Relaxed surfaces of HfO2 (P42/nmc)

Miller indices refer to the conventional cell with roughly a = 3.6 Å, c = 5.2 Å. A slab's termination, or an adsorbate's site, needn't be the most stable one. Unless it was free, the lattice is the bulk crystal's, which may come from another functional.

A (103) slab (14 Hf and 28 O atoms), relaxed in r2SCAN:
42
Lattice="3.5768 0 0 0 11.925 0 0 0 27.76" pbc="T T F"
O 0 11.644 7.445
Hf 1.788 0 8.353
O 1.788 2.003 8.762
O 0 7.973 9.012
O 1.788 10.403 9.845
O 0 0.377 9.871
Hf 1.788 8.364 9.852
Hf 0 2.375 10.084
O 0 4.548 10.546
O 1.788 2.797 11.115
O 1.788 7.002 11.387
O 0 9.036 11.411
Hf 0 11.069 11.45
Hf 1.788 4.95 11.581
O 0 1.375 12.146
O 1.788 11.441 12.391
O 0 5.727 12.925
Hf 0 7.791 13.001
Hf 1.788 1.799 13.103
O 1.788 3.898 13.338
O 1.788 8.172 13.877
O 0 10.088 13.883
O 0 2.437 14.422
Hf 0 4.537 14.657
O 1.788 0.608 14.834
Hf 1.788 10.469 14.759
O 0 6.819 15.369
O 1.788 4.96 15.614
Hf 0 1.385 16.179
Hf 1.788 7.191 16.31
O 1.788 9.224 16.349
O 0 11.258 16.373
O 0 3.538 16.645
O 1.788 1.788 17.213
Hf 1.788 3.96 17.676
O 1.788 5.958 17.888
O 0 7.858 17.915
Hf 0 9.896 17.908
O 1.788 10.288 18.748
O 0 4.333 18.998
Hf 0 6.335 19.407
O 1.788 6.617 20.314
